Relaxed structures: P63/mcm Ti5Si3(10-10) on Imma Zn2SnO4(100) [spinel (110)]

3 cells of Ti5Si3(10-10) on 2 of Zn2SnO4(100), with [1-213] along [001]; the film is strained by −0.7% and −4.6% in the plane and +2.0% along its normal. The learned potential PET-MAD placed the film on the substrate, for up to three pairs of terminations. DFT then relaxed up to 6 Å on each side of the interface, with the rest of the substrate held and the rest of the film rigid, and the same atoms of each slab alone.

The interface (128 O, 36 Si, 32 Sn, 60 Ti and 64 Zn atoms), relaxed in r2SCAN+rVV10:
320
Lattice="0 8.6596 0 -12.4719 0 0 0 0 50.4" pbc="T T F"
O -7.793 8.449 6.962
O -1.558 8.449 6.962
O -10.913 8.485 7.005
O -4.677 8.485 7.005
Zn -7.793 6.546 7.167
Zn -1.557 6.546 7.167
Sn -12.428 0.073 8.241
Sn -9.396 0.074 8.238
Sn -6.192 0.073 8.241
Sn -3.16 0.074 8.238
O -9.24 6.504 8.385
O -6.348 6.5 8.386
O -3.004 6.504 8.385
O -0.112 6.5 8.386
O -12.393 2.069 8.472
O -9.432 2.07 8.472
O -6.157 2.069 8.472
O -3.196 2.07 8.472
Zn -7.793 2.835 8.832
Zn -1.557 2.835 8.832
Zn -10.911 5.753 8.754
Zn -4.675 5.753 8.754
O -7.794 8.624 9.716
O -1.558 8.624 9.716
Zn -10.911 2.143 9.826
Zn -4.675 2.143 9.826
O -10.912 8.603 9.76
O -4.676 8.603 9.76
O -10.912 4.321 10.044
O -4.676 4.321 10.044
O -7.795 4.372 10.044
O -1.559 4.372 10.044
Zn -7.796 6.604 9.989
Zn -1.56 6.604 9.989
Zn -7.795 1.171 11.356
Zn -1.56 1.171 11.356
O -12.372 2.283 11.418
O -9.457 2.283 11.419
O -6.136 2.283 11.418
O -3.221 2.283 11.419
Sn -9.352 4.318 11.437
Sn -6.237 4.318 11.435
Sn -3.116 4.318 11.437
Sn -0.002 4.318 11.435
O -9.263 6.367 11.42
O -6.329 6.367 11.419
O -3.027 6.367 11.42
O -0.093 6.367 11.419
Zn -10.913 7.493 11.39
Zn -4.677 7.493 11.39
O -10.913 4.324 12.819
O -7.795 4.335 12.819
O -4.677 4.324 12.819
O -1.559 4.335 12.819
Zn -10.913 2.165 12.915
Zn -4.677 2.165 12.915
Zn -7.795 6.495 12.915
Zn -1.559 6.495 12.915
O -10.913 0.006 13.012
O -4.677 0.006 13.012
O -7.795 8.654 13.012
O -1.559 8.654 13.012
Sn -9.354 0 14.412
Sn -6.236 0 14.412
Sn -3.118 0 14.412
Sn 0 0 14.412
O -12.366 2.038 14.412
O -9.46 2.038 14.412
O -6.13 2.038 14.412
O -3.224 2.038 14.412
Zn -7.795 3.108 14.412
Zn -1.559 3.108 14.412
Zn -10.913 5.552 14.412
Zn -4.677 5.552 14.412
O -9.248 6.622 14.412
O -6.341 6.622 14.412
O -3.013 6.622 14.412
O -0.106 6.622 14.412
O -10.913 0.006 15.811
O -4.677 0.006 15.811
O -7.795 8.654 15.811
O -1.559 8.654 15.811
Zn -10.913 2.165 15.908
Zn -4.677 2.165 15.908
Zn -7.795 6.495 15.908
Zn -1.559 6.495 15.908
O -10.913 4.324 16.005
O -7.795 4.335 16.005
O -4.677 4.324 16.005
O -1.559 4.335 16.005
Zn -7.795 1.222 17.404
Zn -1.559 1.222 17.404
O -12.366 2.292 17.404
O -9.46 2.292 17.404
O -6.13 2.292 17.404
O -3.224 2.292 17.404
Sn -9.354 4.33 17.404
Sn -6.236 4.33 17.404
Sn -3.118 4.33 17.404
Sn 0 4.33 17.404
O -9.248 6.368 17.404
O -6.341 6.368 17.404
O -3.013 6.368 17.404
O -0.106 6.368 17.404
Zn -10.913 7.438 17.404
Zn -4.677 7.438 17.404
O -10.913 4.324 18.803
O -7.795 4.335 18.803
O -4.677 4.324 18.803
O -1.559 4.335 18.803
Zn -10.913 2.165 18.9
Zn -4.677 2.165 18.9
Zn -7.795 6.495 18.9
Zn -1.559 6.495 18.9
O -10.913 0.006 18.997
O -4.677 0.006 18.997
O -7.795 8.654 18.997
O -1.559 8.654 18.997
Sn -9.354 0 20.396
Sn -6.236 0 20.396
Sn -3.118 0 20.396
Sn 0 0 20.396
O -12.366 2.038 20.396
O -9.46 2.038 20.396
O -6.13 2.038 20.396
O -3.224 2.038 20.396
Zn -7.795 3.108 20.396
Zn -1.559 3.108 20.396
Zn -10.913 5.552 20.396
Zn -4.677 5.552 20.396
O -9.248 6.622 20.396
O -6.341 6.622 20.396
O -3.013 6.622 20.396
O -0.106 6.622 20.396
O -10.913 0.006 21.795
O -4.677 0.006 21.795
O -7.795 8.654 21.795
O -1.559 8.654 21.795
Zn -10.913 2.165 21.892
Zn -4.677 2.165 21.892
Zn -7.795 6.495 21.892
Zn -1.559 6.495 21.892
O -10.913 4.324 21.989
O -7.795 4.335 21.989
O -4.677 4.324 21.989
O -1.559 4.335 21.989
Zn -7.795 1.222 23.388
Zn -1.559 1.222 23.388
O -12.366 2.292 23.388
O -9.46 2.292 23.388
O -6.13 2.292 23.388
O -3.224 2.292 23.388
Sn -9.354 4.33 23.388
Sn -6.236 4.33 23.388
Sn -3.118 4.33 23.388
Sn 0 4.33 23.388
O -9.248 6.368 23.388
O -6.341 6.368 23.388
O -3.013 6.368 23.388
O -0.106 6.368 23.388
Zn -10.913 7.438 23.388
Zn -4.677 7.438 23.388
O -10.913 4.324 24.787
O -7.795 4.335 24.787
O -4.677 4.324 24.787
O -1.559 4.335 24.787
Zn -10.913 2.165 24.884
Zn -4.677 2.165 24.884
Zn -7.795 6.495 24.884
Zn -1.559 6.495 24.884
O -10.913 0.006 24.981
O -4.677 0.006 24.981
O -7.795 8.654 24.981
O -1.559 8.654 24.981
O -12.416 2.04 26.278
O -3.193 2.061 26.304
Zn -7.763 3.105 26.344
Zn -4.652 5.6 26.292
O -9.331 6.632 26.292
Sn -9.365 0.02 26.395
Sn -3.109 0.021 26.385
O -6.131 2.005 26.423
O -9.43 2.068 26.396
Zn -1.552 3.133 26.364
O -6.371 6.589 26.374
O -2.992 6.628 26.373
Sn -6.229 8.624 26.432
Sn -0.001 8.655 26.421
Zn -10.932 5.491 26.451
O -0.1 6.607 26.525
Zn -11.005 2.295 27.647
Zn -4.683 2.359 27.657
Zn -7.939 6.343 27.65
O -10.905 0.189 27.791
O -7.821 8.574 27.82
O -4.646 8.634 27.775
O -1.568 8.625 27.82
O -7.628 4.213 27.939
O -4.645 4.386 27.86
Zn -1.602 6.475 27.879
O -1.428 4.338 28.005
O -10.845 4.23 28.059
O -3.429 2.271 29.137
O -12.399 2.139 29.217
Sn -3.128 4.279 29.229
O -9.077 6.103 29.171
Sn -6.066 5.363 29.278
Sn -9.043 4.133 29.385
Sn -12.416 4.117 29.486
O -2.749 6.264 29.48
Zn -4.069 7.707 29.624
Zn -8.127 0.573 29.744
Zn -1.639 0.993 29.698
Zn -11.175 0.812 30.051
O -9.238 2.219 30.054
Zn -9.935 7.338 30.242
Zn -4.359 1.343 30.545
O -6.452 1.26 30.625
O -4.676 4.399 30.6
O -0.115 5.777 30.637
O -1.813 3.867 30.743
O -10.652 4.176 30.72
O -7.275 4.255 30.667
O -6.965 7.021 31.151
Ti -6.969 2.663 31.929
Ti -10.086 2.719 31.997
Ti -1.642 5.555 31.959
Ti -5.95 8.425 32.009
Ti -11.195 5.575 32.065
Ti -2.763 8.481 32.063
Ti -2.188 2.729 32.338
Ti -0.179 1.22 32.391
Ti -4.365 4.13 32.443
Ti -6.505 5.517 32.399
Ti -10.584 8.461 32.449
Ti -8.448 7.067 32.475
Si -8.356 0.858 33.047
Si -4.494 1.668 33.024
Si -4.14 6.596 32.954
Si -0.448 7.488 33.017
Si -12.413 3.638 33.145
Si -8.821 4.642 33.122
Si -2.018 0.856 34.284
Si -10.813 1.643 34.299
Si -6.202 3.738 34.285
Si -2.465 4.498 34.27
Si -10.316 6.603 34.322
Si -6.618 7.373 34.332
Ti -6.418 1.238 34.707
Ti -4.33 8.458 34.747
Ti -8.49 2.705 34.779
Ti -10.597 4.123 34.833
Ti -0.197 5.597 34.762
Ti -2.283 6.999 34.762
Ti -3.835 2.693 35.304
Ti -4.832 5.556 35.291
Ti -12.149 8.459 35.307
Ti -9.014 8.467 35.327
Ti -0.714 2.67 35.366
Ti -7.986 5.574 35.355
Ti -2.223 0.625 36.89
Si -4.973 1.126 36.909
Si -7.866 1.365 36.917
Ti -10.631 1.859 36.908
Ti -6.364 3.52 36.898
Si -9.112 4.001 36.941
Si -12.068 4.273 36.939
Ti -2.331 4.749 36.893
Ti -10.535 6.406 36.914
Si -0.804 6.892 36.923
Si -3.74 7.141 36.919
Ti -6.47 7.631 36.908
Ti -3.857 2.668 38.59
Ti -0.682 2.713 38.59
Ti -8.014 5.554 38.59
Ti -4.839 5.599 38.59
Ti -12.171 8.441 38.59
Ti -8.996 8.486 38.59
Ti -6.427 1.247 39.067
Ti -8.506 2.688 39.071
Ti -10.584 4.133 39.067
Ti -0.191 5.575 39.071
Ti -2.269 7.02 39.067
Ti -4.349 8.462 39.071
Si -2.029 0.843 39.508
Si -10.826 1.651 39.507
Si -6.187 3.729 39.508
Si -2.511 4.537 39.507
Si -10.344 6.615 39.508
Si -6.668 7.424 39.507
Si -8.253 0.849 40.879
Si -4.596 1.641 40.877
Si -12.411 3.736 40.879
Si -8.753 4.528 40.877
Si -4.096 6.622 40.879
Si -0.439 7.414 40.877
Ti -2.267 2.69 41.283
Ti -6.425 5.577 41.283
Ti -10.582 8.463 41.283
Ti -0.191 1.245 41.383
Ti -4.348 4.131 41.383
Ti -8.505 7.018 41.383
Ti -10.074 2.65 41.858
Ti -6.935 2.728 41.857
Ti -1.759 5.536 41.858
Ti -11.092 5.614 41.857
Ti -5.916 8.423 41.858
Ti -2.778 8.501 41.857
Ti -8.417 0.559 43.338
Ti -4.437 1.933 43.336
Ti -0.103 3.446 43.338
Ti -8.594 4.82 43.336
Ti -4.26 6.332 43.338
Ti -0.279 7.706 43.336
Si -11.084 1.039 43.52
Si -1.768 1.455 43.517
Si -2.769 3.926 43.52
Si -5.925 4.341 43.517
Si -6.926 6.812 43.52
Si -10.083 7.228 43.517

The strained slab of P63/mcm Ti5Si3(10-10) alone (36 Si and 60 Ti atoms), relaxed in r2SCAN+rVV10:
96
Lattice="0 8.6596 0 -12.4719 0 0 0 0 25.6" pbc="T T F"
Ti -10.165 2.603 7.099
Ti -6.876 2.745 7.1
Ti -1.851 5.489 7.098
Ti -11.033 5.631 7.099
Ti -6.008 8.376 7.099
Ti -2.719 8.518 7.1
Ti -2.284 2.675 7.464
Ti -6.441 5.56 7.464
Ti -10.599 8.447 7.464
Ti -0.205 1.231 7.557
Ti -4.362 4.118 7.555
Ti -8.52 7.004 7.556
Si -8.302 0.858 7.867
Si -4.582 1.604 7.864
Si -12.46 3.745 7.865
Si -8.739 4.49 7.862
Si -4.145 6.631 7.866
Si -0.424 7.377 7.862
Si -2.069 0.873 9.343
Si -10.813 1.589 9.342
Si -6.225 3.759 9.343
Si -2.499 4.476 9.342
Si -10.383 6.646 9.343
Si -6.656 7.362 9.342
Ti -6.441 1.231 9.697
Ti -8.52 2.675 9.73
Ti -10.599 4.117 9.697
Ti -0.205 5.561 9.73
Ti -2.284 7.004 9.697
Ti -4.363 8.447 9.73
Ti -3.887 2.657 10.258
Ti -0.68 2.691 10.258
Ti -8.045 5.544 10.257
Ti -4.838 5.578 10.259
Ti -12.202 8.43 10.257
Ti -8.995 8.464 10.259
Ti -2.242 0.614 11.893
Si -4.989 1.11 11.891
Si -7.893 1.353 11.891
Ti -10.64 1.849 11.892
Ti -6.399 3.5 11.893
Si -9.146 3.996 11.891
Si -12.051 4.24 11.89
Ti -2.325 4.736 11.892
Ti -10.557 6.387 11.893
Si -0.831 6.883 11.891
Si -3.736 7.126 11.891
Ti -6.483 7.622 11.892
Ti -3.871 2.653 13.558
Ti -0.696 2.698 13.558
Ti -8.028 5.54 13.558
Ti -4.854 5.585 13.558
Ti -12.186 8.426 13.558
Ti -9.011 8.471 13.558
Ti -6.441 1.232 14.036
Ti -8.52 2.674 14.04
Ti -10.598 4.119 14.036
Ti -0.206 5.56 14.04
Ti -2.284 7.005 14.036
Ti -4.363 8.447 14.04
Si -2.044 0.828 14.476
Si -10.84 1.636 14.476
Si -6.201 3.714 14.476
Si -2.526 4.523 14.476
Si -10.358 6.601 14.476
Si -6.683 7.409 14.476
Si -8.268 0.835 15.847
Si -4.611 1.627 15.846
Si -12.425 3.721 15.847
Si -8.768 4.513 15.846
Si -4.11 6.608 15.847
Si -0.453 7.4 15.846
Ti -2.282 2.676 16.251
Ti -6.439 5.562 16.251
Ti -10.596 8.449 16.251
Ti -0.205 1.23 16.351
Ti -4.362 4.117 16.351
Ti -8.52 7.003 16.351
Ti -10.088 2.635 16.826
Ti -6.949 2.713 16.825
Ti -1.773 5.522 16.826
Ti -11.107 5.599 16.825
Ti -5.931 8.408 16.826
Ti -2.792 8.486 16.825
Ti -8.432 0.544 18.306
Ti -4.451 1.919 18.305
Ti -0.117 3.431 18.306
Ti -8.608 4.805 18.305
Ti -4.274 6.317 18.306
Ti -0.294 7.692 18.305
Si -11.098 1.025 18.489
Si -1.782 1.44 18.486
Si -2.783 3.911 18.489
Si -5.94 4.327 18.486
Si -6.941 6.798 18.489
Si -10.097 7.213 18.486

The interface (128 O, 36 Si, 32 Sn, 60 Ti and 64 Zn atoms), relaxed in r2SCAN+rVV10:
320
Lattice="0 8.6596 0 -12.4719 0 0 0 0 50.4" pbc="T T F"
O -6.434 6.796 6.725
O -0.198 6.796 6.725
O -11.803 1.798 6.918
O -5.567 1.798 6.918
Sn -12.334 8.655 7.358
Sn -6.098 8.655 7.358
Zn -11.736 5.498 7.514
Zn -5.5 5.498 7.514
O -7.718 8.602 8.517
O -1.482 8.602 8.517
Zn -10.824 1.905 8.6
Zn -4.588 1.905 8.6
O -10.956 4.312 8.642
O -4.72 4.312 8.642
O -10.816 8.512 8.62
O -4.58 8.512 8.62
O -7.754 4.628 8.709
O -1.518 4.628 8.709
Zn -7.844 6.718 8.809
Zn -1.608 6.718 8.809
Zn -7.787 1.179 10.019
Zn -1.551 1.179 10.019
O -9.438 2.311 9.952
O -3.202 2.311 9.952
Sn -9.338 4.346 10.005
Sn -3.102 4.346 10.005
O -12.353 2.265 10.072
O -6.117 2.265 10.072
Sn -6.271 4.283 10.124
Sn -0.035 4.283 10.124
O -6.296 6.345 10.155
O -0.06 6.345 10.155
O -9.282 6.373 10.155
O -3.046 6.373 10.155
Zn -10.916 7.447 10.182
Zn -4.68 7.447 10.182
O -10.888 4.298 11.454
O -7.83 4.304 11.497
O -4.652 4.298 11.454
O -1.594 4.304 11.497
Zn -10.901 2.182 11.586
Zn -4.665 2.182 11.586
Zn -7.792 6.451 11.633
Zn -1.556 6.451 11.633
O -10.909 0.047 11.72
O -4.673 0.047 11.72
O -7.799 8.648 11.689
O -1.563 8.648 11.689
Sn -9.354 0 13.087
Sn -6.236 0 13.087
Sn -3.118 0 13.087
Sn 0 0 13.087
O -12.366 2.038 13.087
O -9.46 2.038 13.087
O -6.13 2.038 13.087
O -3.224 2.038 13.087
Zn -7.795 3.108 13.087
Zn -1.559 3.108 13.087
Zn -10.913 5.552 13.087
Zn -4.677 5.552 13.087
O -9.248 6.622 13.087
O -6.341 6.622 13.087
O -3.013 6.622 13.087
O -0.106 6.622 13.087
O -10.913 0.006 14.486
O -4.677 0.006 14.486
O -7.795 8.654 14.486
O -1.559 8.654 14.486
Zn -10.913 2.165 14.583
Zn -4.677 2.165 14.583
Zn -7.795 6.495 14.583
Zn -1.559 6.495 14.583
O -10.913 4.324 14.68
O -7.795 4.335 14.68
O -4.677 4.324 14.68
O -1.559 4.335 14.68
Zn -7.795 1.222 16.079
Zn -1.559 1.222 16.079
O -12.366 2.292 16.079
O -9.46 2.292 16.079
O -6.13 2.292 16.079
O -3.224 2.292 16.079
Sn -9.354 4.33 16.079
Sn -6.236 4.33 16.079
Sn -3.118 4.33 16.079
Sn 0 4.33 16.079
O -9.248 6.368 16.079
O -6.341 6.368 16.079
O -3.013 6.368 16.079
O -0.106 6.368 16.079
Zn -10.913 7.438 16.079
Zn -4.677 7.438 16.079
O -10.913 4.324 17.478
O -7.795 4.335 17.478
O -4.677 4.324 17.478
O -1.559 4.335 17.478
Zn -10.913 2.165 17.575
Zn -4.677 2.165 17.575
Zn -7.795 6.495 17.575
Zn -1.559 6.495 17.575
O -10.913 0.006 17.672
O -4.677 0.006 17.672
O -7.795 8.654 17.672
O -1.559 8.654 17.672
Sn -9.354 0 19.071
Sn -6.236 0 19.071
Sn -3.118 0 19.071
Sn 0 0 19.071
O -12.366 2.038 19.071
O -9.46 2.038 19.071
O -6.13 2.038 19.071
O -3.224 2.038 19.071
Zn -7.795 3.108 19.071
Zn -1.559 3.108 19.071
Zn -10.913 5.552 19.071
Zn -4.677 5.552 19.071
O -9.248 6.622 19.071
O -6.341 6.622 19.071
O -3.013 6.622 19.071
O -0.106 6.622 19.071
O -10.913 0.006 20.47
O -4.677 0.006 20.47
O -7.795 8.654 20.47
O -1.559 8.654 20.47
Zn -10.913 2.165 20.567
Zn -4.677 2.165 20.567
Zn -7.795 6.495 20.567
Zn -1.559 6.495 20.567
O -10.913 4.324 20.664
O -7.795 4.335 20.664
O -4.677 4.324 20.664
O -1.559 4.335 20.664
Zn -7.795 1.222 22.063
Zn -1.559 1.222 22.063
O -12.366 2.292 22.063
O -9.46 2.292 22.063
O -6.13 2.292 22.063
O -3.224 2.292 22.063
Sn -9.354 4.33 22.063
Sn -6.236 4.33 22.063
Sn -3.118 4.33 22.063
Sn 0 4.33 22.063
O -9.248 6.368 22.063
O -6.341 6.368 22.063
O -3.013 6.368 22.063
O -0.106 6.368 22.063
Zn -10.913 7.438 22.063
Zn -4.677 7.438 22.063
O -10.913 4.324 23.462
O -7.795 4.335 23.462
O -4.677 4.324 23.462
O -1.559 4.335 23.462
Zn -10.913 2.165 23.559
Zn -4.677 2.165 23.559
Zn -7.795 6.495 23.559
Zn -1.559 6.495 23.559
O -10.913 0.006 23.656
O -4.677 0.006 23.656
O -7.795 8.654 23.656
O -1.559 8.654 23.656
Sn -9.354 0 25.055
Sn -6.236 0 25.055
Sn -3.118 0 25.055
Sn 0 0 25.055
O -12.366 2.038 25.055
O -9.46 2.038 25.055
O -6.13 2.038 25.055
O -3.224 2.038 25.055
Zn -7.795 3.108 25.055
Zn -1.559 3.108 25.055
Zn -10.913 5.552 25.055
Zn -4.677 5.552 25.055
O -9.248 6.622 25.055
O -6.341 6.622 25.055
O -3.013 6.622 25.055
O -0.106 6.622 25.055
O -10.919 0.022 26.4
O -7.808 8.632 26.413
O -1.556 8.633 26.404
O -4.657 0.045 26.454
Zn -1.567 6.383 26.484
Zn -7.841 6.451 26.509
Zn -4.677 2.13 26.628
O -4.553 4.258 26.6
O -7.838 4.365 26.621
Zn -10.853 2.206 26.672
O -1.543 4.302 26.772
O -10.885 4.462 26.845
Zn -1.424 1.431 27.632
Zn -7.899 1.335 27.819
Sn -6.205 4.355 27.834
O -6.257 6.429 27.875
Zn -10.883 7.359 27.911
O -6.176 2.282 28.038
O -2.988 6.411 28.017
O -12.324 2.412 28.146
O -9.438 2.42 28.058
O -0.146 6.459 28.093
Zn -4.641 7.5 28.107
O -3.133 2.304 28.217
Sn -12.419 4.442 28.209
Sn -3.114 4.386 28.195
O -9.188 6.387 28.154
Sn -9.325 4.365 28.327
O -10.802 0.141 29.133
O -1.483 0.332 29.32
O -4.785 4.469 29.296
Zn -7.518 6.72 29.344
Zn -1.603 7.064 29.304
O -7.722 0.078 29.388
O -7.583 4.529 29.398
O -1.498 4.435 29.578
O -4.64 0.014 29.684
O -10.965 4.667 29.845
Zn -12.154 1.199 29.902
Zn -6.166 1.285 29.973
Sn -3.122 1.334 30.09
Sn -9.399 0.124 30.524
Zn -6.03 3.771 30.595
Zn -0.786 3.118 30.883
O -8.978 2.186 31.003
O -2.575 6.865 30.999
O -7.315 6.703 31.329
O -3.386 3.948 31.541
Ti -11.222 5.202 31.789
Ti -2.315 5.374 32.115
Ti -10.394 2.407 32.228
Ti -7.436 2.412 32.269
Ti -6.39 8.133 32.323
Ti -3.2 8.125 32.316
Ti -0.584 1.063 32.635
Ti -2.708 2.45 32.711
Ti -6.865 5.349 32.72
Ti -8.88 6.78 32.652
Ti -10.969 8.215 32.718
Ti -4.746 3.915 32.897
Si -0.315 3.596 33.148
Si -5.009 1.408 33.185
Si -0.741 7.199 33.186
Si -9.15 4.342 33.255
Si -4.647 6.382 33.337
Si -8.634 0.485 33.398
Si -2.422 0.617 34.534
Si -11.217 1.38 34.524
Si -10.765 6.345 34.478
Si -6.67 3.521 34.579
Si -2.882 4.278 34.636
Si -7.075 7.181 34.596
Ti -2.672 6.787 34.933
Ti -8.929 2.435 34.974
Ti -10.998 3.881 34.997
Ti -0.594 5.346 34.976
Ti -4.744 8.239 35.037
Ti -6.803 1.02 35.06
Ti -4.258 2.435 35.541
Ti -1.065 2.473 35.455
Ti -8.443 5.339 35.549
Ti -0.077 8.2 35.504
Ti -5.282 5.314 35.617
Ti -9.464 8.184 35.601
Ti -2.608 0.408 37.137
Ti -11.061 1.615 37.137
Si -12.463 4.011 37.148
Ti -10.941 6.146 37.124
Si -1.224 6.662 37.143
Si -5.35 0.881 37.179
Si -8.324 1.137 37.163
Ti -6.793 3.262 37.161
Si -9.531 3.75 37.158
Ti -2.711 4.497 37.167
Si -4.1 6.898 37.161
Ti -6.883 7.402 37.158
Ti -4.261 2.425 38.827
Ti -1.086 2.47 38.826
Ti -8.418 5.311 38.827
Ti -5.244 5.356 38.826
Ti -9.401 8.243 38.826
Ti -0.104 8.198 38.827
Ti -6.831 1.004 39.304
Ti -8.91 2.446 39.308
Ti -10.989 3.89 39.304
Ti -0.596 5.332 39.308
Ti -2.674 6.777 39.304
Ti -4.753 8.219 39.308
Si -2.434 0.599 39.745
Si -11.23 1.408 39.744
Si -6.591 3.486 39.745
Si -2.916 4.295 39.744
Si -10.748 6.372 39.745
Si -7.073 7.181 39.744
Si -8.658 0.606 41.116
Si -5.001 1.398 41.114
Si -0.343 3.493 41.116
Si -9.158 4.285 41.114
Si -4.5 6.379 41.116
Si -0.843 7.171 41.114
Ti -2.672 2.447 41.519
Ti -6.829 5.334 41.519
Ti -10.986 8.22 41.519
Ti -0.595 1.002 41.619
Ti -4.753 3.888 41.619
Ti -8.91 6.775 41.619
Ti -10.478 2.407 42.095
Ti -7.34 2.485 42.093
Ti -2.163 5.293 42.095
Ti -11.497 5.371 42.093
Ti -6.321 8.18 42.095
Ti -3.182 8.258 42.093
Ti -8.822 0.316 43.575
Ti -4.841 1.69 43.573
Ti -0.507 3.203 43.575
Ti -8.998 4.577 43.573
Ti -4.665 6.089 43.575
Ti -0.684 7.463 43.573
Si -11.488 0.796 43.757
Si -2.172 1.212 43.754
Si -3.173 3.683 43.757
Si -6.33 4.098 43.754
Si -7.331 6.569 43.757
Si -10.487 6.985 43.754
